Relaxed structures: Fm-3m Ag(111) on Pmmn Cu3Ge(100)

13 cells of Ag(111) on 4 of Cu3Ge(100), with [13-4] along [010]; the film is strained by +0.3% and +0.3% in the plane and +0.0% along its normal. The learned potential PET-MAD placed the film on the substrate, for up to three pairs of terminations. DFT then relaxed up to 6 Å on each side of the interface, with the rest of the substrate held and the rest of the film rigid, and the same atoms of each slab alone.

The interface (Ag65Cu72Ge24), relaxed in r2SCAN+rVV10:
161
Lattice="0 10.4363 0 -9.0388 -5.2182 0 0 0 35.84" pbc="T T F"
Ge -5.293 -2.605 6.825
Ge -5.293 2.613 6.825
Ge -0.773 2.613 6.825
Ge -0.773 7.831 6.825
Cu -7.527 -3.892 6.971
Cu -7.529 -1.321 6.972
Cu -3.01 -1.321 6.972
Cu -5.272 0.004 6.958
Cu -0.752 0.004 6.958
Cu -7.527 1.326 6.971
Cu -3.007 1.326 6.971
Cu -7.529 3.897 6.972
Cu -3.01 3.897 6.972
Cu -5.272 5.222 6.958
Cu -0.752 5.222 6.958
Cu -3.007 6.544 6.971
Cu -8.327 -2.607 9.035
Cu -6.021 -1.327 9.023
Ge -8.24 0.003 8.992
Ge -3.721 0.003 8.992
Cu -6.022 1.332 9.025
Cu -1.502 1.333 9.025
Cu -8.327 2.611 9.035
Cu -3.807 2.611 9.035
Cu -6.021 3.891 9.023
Cu -1.502 3.891 9.023
Ge -8.24 5.221 8.992
Ge -3.721 5.221 8.992
Cu -6.022 6.551 9.025
Cu -1.502 6.551 9.025
Cu -3.807 7.829 9.035
Cu -1.502 9.109 9.023
Cu -7.518 -3.92 11.079
Ge -5.298 -2.609 11.108
Cu -7.519 -1.297 11.078
Cu -2.999 -1.297 11.078
Cu -5.252 0 11.075
Cu -0.733 0 11.075
Cu -7.518 1.298 11.079
Cu -2.998 1.298 11.079
Ge -5.298 2.609 11.108
Ge -0.779 2.609 11.108
Cu -7.519 3.921 11.078
Cu -2.999 3.921 11.078
Cu -5.252 5.218 11.075
Cu -0.733 5.218 11.075
Cu -2.998 6.516 11.079
Ge -0.779 7.827 11.108
Ge -8.255 -0.004 13.13
Cu -8.283 2.614 13.15
Cu -8.295 -2.613 13.18
Cu -6.051 -1.324 13.169
Ge -3.726 0 13.157
Cu -6.007 1.302 13.158
Cu -1.51 1.312 13.172
Cu -3.761 2.607 13.174
Cu -6.031 3.903 13.157
Cu -1.535 3.899 13.169
Ge -8.24 5.231 13.15
Ge -3.734 5.222 13.153
Cu -6.026 6.53 13.182
Cu -1.517 6.533 13.156
Cu -3.772 7.841 13.174
Cu -1.527 9.135 13.162
Cu -7.53 -1.309 15.234
Cu -5.244 -0.05 15.233
Cu -0.71 0.038 15.234
Cu -7.505 1.263 15.169
Cu -7.485 3.922 15.198
Cu -0.782 5.218 15.204
Cu -3.014 6.527 15.227
Ge -0.766 7.847 15.214
Cu -7.49 -3.899 15.272
Ge -5.288 -2.619 15.295
Cu -2.952 -1.289 15.265
Cu -2.992 1.293 15.262
Ge -5.287 2.578 15.273
Ge -0.808 2.623 15.295
Cu -3.03 3.908 15.255
Cu -5.264 5.207 15.254
Ge -8.368 -0.009 17.238
Cu -8.222 2.561 17.2
Ge -3.735 -0.014 17.329
Cu -6.067 1.179 17.279
Cu -5.996 3.814 17.341
Ge -8.169 5.171 17.289
Ge -3.766 5.282 17.324
Cu -1.516 6.643 17.272
Cu -1.383 9.197 17.321
Cu -8.354 -2.618 17.355
Cu -6.136 -1.381 17.358
Cu -1.512 1.36 17.393
Cu -3.796 2.544 17.395
Cu -1.614 3.997 17.359
Cu -6.015 6.495 17.42
Cu -3.735 7.92 17.374
Ag -0.224 0.344 19.636
Ag -5.716 2.079 19.644
Ag -7.063 -2.814 19.661
Ag -4.983 -0.836 19.653
Ag -7.714 -0.014 19.712
Ag -2.945 1.183 19.675
Ag -8.549 2.765 19.711
Ag -0.796 3.111 19.653
Ag -3.6 3.968 19.657
Ag -6.466 4.817 19.71
Ag -1.498 5.906 19.727
Ag -4.351 6.754 19.669
Ag -2.264 8.678 19.682
Ag -8.713 -3.272 22.009
Ag -3.862 -2.051 22.026
Ag -6.622 -1.241 22.028
Ag -1.783 -0.049 22.002
Ag -4.559 0.775 22.005
Ag -7.322 1.577 22.026
Ag -2.457 2.772 22.012
Ag -5.241 3.59 22.019
Ag -8.045 4.375 22.032
Ag -0.36 4.753 22.029
Ag -3.16 5.575 22.024
Ag -5.942 6.385 22.033
Ag -1.078 7.57 22.047
Ag -5.488 -2.454 24.371
Ag -8.269 -1.651 24.371
Ag -3.402 -0.447 24.371
Ag -6.183 0.356 24.371
Ag -8.964 1.159 24.371
Ag -1.316 1.56 24.371
Ag -4.097 2.363 24.371
Ag -6.878 3.166 24.371
Ag -2.011 4.37 24.371
Ag -4.793 5.173 24.371
Ag -7.574 5.976 24.371
Ag -2.707 7.18 24.371
Ag -0.621 9.187 24.371
Ag -7.109 -2.859 26.718
Ag -5.023 -0.852 26.718
Ag -7.804 -0.049 26.718
Ag -0.156 0.352 26.718
Ag -2.937 1.155 26.718
Ag -5.718 1.958 26.718
Ag -8.5 2.761 26.718
Ag -0.851 3.162 26.718
Ag -3.633 3.965 26.718
Ag -6.414 4.768 26.718
Ag -1.547 5.972 26.718
Ag -4.328 6.775 26.718
Ag -2.242 8.782 26.718
Ag -8.732 -3.257 29.073
Ag -3.864 -2.053 29.073
Ag -6.646 -1.25 29.073
Ag -1.779 -0.046 29.073
Ag -4.56 0.757 29.073
Ag -7.341 1.559 29.073
Ag -2.474 2.764 29.073
Ag -5.255 3.566 29.073
Ag -8.036 4.369 29.073
Ag -0.388 4.771 29.073
Ag -3.169 5.574 29.073
Ag -5.95 6.376 29.073
Ag -1.083 7.58 29.073

The strained slab of Fm-3m Ag(111) alone (Ag65), relaxed in r2SCAN+rVV10:
65
Lattice="0 10.4363 0 -9.0388 -5.2182 0 0 0 23.04" pbc="T T F"
Ag -7.107 -2.85 6.821
Ag -5.022 -0.844 6.821
Ag -7.804 -0.04 6.821
Ag -0.151 0.357 6.819
Ag -2.934 1.162 6.821
Ag -5.716 1.966 6.821
Ag -8.498 2.768 6.822
Ag -0.851 3.169 6.82
Ag -3.633 3.972 6.821
Ag -6.416 4.776 6.822
Ag -1.545 5.979 6.82
Ag -4.327 6.782 6.821
Ag -2.24 8.789 6.823
Ag -8.729 -3.254 9.175
Ag -3.863 -2.051 9.177
Ag -6.643 -1.246 9.178
Ag -1.775 -0.047 9.177
Ag -4.556 0.76 9.177
Ag -7.338 1.564 9.177
Ag -2.47 2.765 9.178
Ag -5.25 3.57 9.179
Ag -8.033 4.373 9.177
Ag -0.385 4.772 9.177
Ag -3.166 5.576 9.177
Ag -5.947 6.38 9.177
Ag -1.08 7.583 9.177
Ag -5.483 -2.453 11.519
Ag -8.264 -1.65 11.519
Ag -3.397 -0.446 11.519
Ag -6.178 0.357 11.519
Ag -8.96 1.159 11.519
Ag -1.311 1.561 11.519
Ag -4.093 2.364 11.519
Ag -6.874 3.167 11.519
Ag -2.007 4.371 11.519
Ag -4.788 5.173 11.519
Ag -7.569 5.976 11.519
Ag -2.702 7.18 11.519
Ag -0.616 9.188 11.519
Ag -7.104 -2.858 13.866
Ag -5.018 -0.851 13.866
Ag -7.8 -0.048 13.866
Ag -0.151 0.353 13.866
Ag -2.933 1.156 13.866
Ag -5.714 1.959 13.866
Ag -8.495 2.761 13.866
Ag -0.847 3.163 13.866
Ag -3.628 3.966 13.866
Ag -6.409 4.769 13.866
Ag -1.542 5.973 13.866
Ag -4.323 6.776 13.866
Ag -2.237 8.783 13.866
Ag -8.727 -3.256 16.221
Ag -3.86 -2.052 16.221
Ag -6.641 -1.25 16.221
Ag -1.774 -0.045 16.221
Ag -4.555 0.757 16.221
Ag -7.336 1.56 16.221
Ag -2.469 2.764 16.221
Ag -5.25 3.567 16.221
Ag -8.031 4.37 16.221
Ag -0.383 4.771 16.221
Ag -3.164 5.574 16.221
Ag -5.945 6.377 16.221
Ag -1.079 7.581 16.221
